Relaxed structures: InCl3

In InCl3, a fraction x of the In atoms was replaced by Tl. Every composition used one cell of 8 atoms with 2 of these sites, and the atoms and the lattice relaxed.

InCl3 (C2/m), relaxed in HSE06+D3 (VASP):
{"group": "C2/m", "cell": {"a": 6.462, "b": 11.185, "c": 6.479, "beta": 108.99}, "sites": [["Cl", "4i", 0.2186, 0, 0.2362], ["Cl", "8j", 0.2461, 0.1779, 0.7667], ["In", "4g", 0, 0.1664, 0]]}

InCl3 (C2/m), relaxed in rev-vdW-DF2 (VASP):
{"group": "C2/m", "cell": {"a": 6.441, "b": 11.14, "c": 6.276, "beta": 109.65}, "sites": [["Cl", "4i", 0.2294, 0, 0.2482], ["Cl", "8j", 0.2459, 0.1741, 0.756], ["In", "4g", 0, 0.1664, 0]]}

InCl3 (C2/m), relaxed in r2SCAN+D3(BJ) (VASP):
{"group": "C2/m", "cell": {"a": 6.421, "b": 11.105, "c": 6.285, "beta": 109.54}, "sites": [["Cl", "4i", 0.2263, 0, 0.2456], ["Cl", "8j", 0.2456, 0.1753, 0.7584], ["In", "4g", 0, 0.1664, 0]]}

InCl3 (C2/m), relaxed in BEEF-vdW (VASP):
{"group": "C2/m", "cell": {"a": 6.58, "b": 11.38, "c": 6.581, "beta": 109.22}, "sites": [["Cl", "4i", 0.2196, 0, 0.2376], ["Cl", "8j", 0.2457, 0.1775, 0.7665], ["In", "4g", 0, 0.1664, 0]]}

InCl3 (C2/m), relaxed in vdW-DF-C09 (SIESTA):
{"group": "C2/m", "cell": {"a": 6.394, "b": 11.075, "c": 6.164, "beta": 109.77}, "sites": [["Cl", "4i", 0.2361, 0, 0.2543], ["Cl", "8j", 0.2468, 0.1717, 0.7498], ["In", "4g", 0, 0.1664, 0]]}

TlInCl6 (C2), relaxed in rev-vdW-DF2 (VASP):
{"group": "C2", "cell": {"a": 6.531, "b": 11.297, "c": 6.289, "beta": 109.88}, "sites": [["Cl", "4c", 0.2321, 0.9952, 0.2521], ["Cl", "4c", 0.2395, 0.8294, 0.7538], ["Cl", "4c", 0.2472, 0.6756, 0.2484], ["In", "2a", 0, 0.8333, 0], ["Tl", "2a", 0, 0.1662, 0]]}

TlInCl6 (C2), relaxed in r2SCAN+D3(BJ) (VASP):
{"group": "C2", "cell": {"a": 6.511, "b": 11.258, "c": 6.301, "beta": 109.78}, "sites": [["Cl", "4c", 0.2285, 0.9955, 0.2491], ["Cl", "4c", 0.2392, 0.8278, 0.7562], ["Cl", "4c", 0.2482, 0.6769, 0.2456], ["In", "2a", 0, 0.8333, 0], ["Tl", "2a", 0, 0.1662, 0]]}

TlInCl6 (C2), relaxed in BEEF-vdW (VASP):
{"group": "C2", "cell": {"a": 6.687, "b": 11.556, "c": 6.609, "beta": 109.52}, "sites": [["Cl", "4c", 0.2223, 0.995, 0.2413], ["Cl", "4c", 0.2385, 0.8261, 0.7645], ["Cl", "4c", 0.2472, 0.6791, 0.2374], ["In", "2a", 0, 0.8333, 0], ["Tl", "2a", 0, 0.1662, 0]]}

TlInCl6 (C2), relaxed in vdW-DF-C09 (SIESTA):
{"group": "C2", "cell": {"a": 6.479, "b": 11.231, "c": 6.167, "beta": 110.03}, "sites": [["Cl", "4c", 0.2398, 0.9949, 0.2585], ["Cl", "4c", 0.2402, 0.8323, 0.7472], ["Cl", "4c", 0.2461, 0.6732, 0.2555], ["In", "2a", 0, 0.8333, 0], ["Tl", "2a", 0, 0.166, 0]]}

TlCl3 (C2/m), relaxed in HSE06+D3 (VASP):
{"group": "C2/m", "cell": {"a": 6.62, "b": 11.468, "c": 6.493, "beta": 109.34}, "sites": [["Cl", "4i", 0.2224, 0, 0.2426], ["Cl", "8j", 0.246, 0.1766, 0.7611], ["Tl", "4g", 0, 0.1663, 0]]}

TlCl3 (C2/m), relaxed in rev-vdW-DF2 (VASP):
{"group": "C2/m", "cell": {"a": 6.61, "b": 11.443, "c": 6.298, "beta": 109.99}, "sites": [["Cl", "4i", 0.2355, 0, 0.2562], ["Cl", "8j", 0.2464, 0.1719, 0.7488], ["Tl", "4g", 0, 0.1664, 0]]}

TlCl3 (C2/m), relaxed in r2SCAN+D3(BJ) (VASP):
{"group": "C2/m", "cell": {"a": 6.591, "b": 11.397, "c": 6.315, "beta": 109.94}, "sites": [["Cl", "4i", 0.2311, 0, 0.253], ["Cl", "8j", 0.2455, 0.1736, 0.7519], ["Tl", "4g", 0, 0.1664, 0]]}
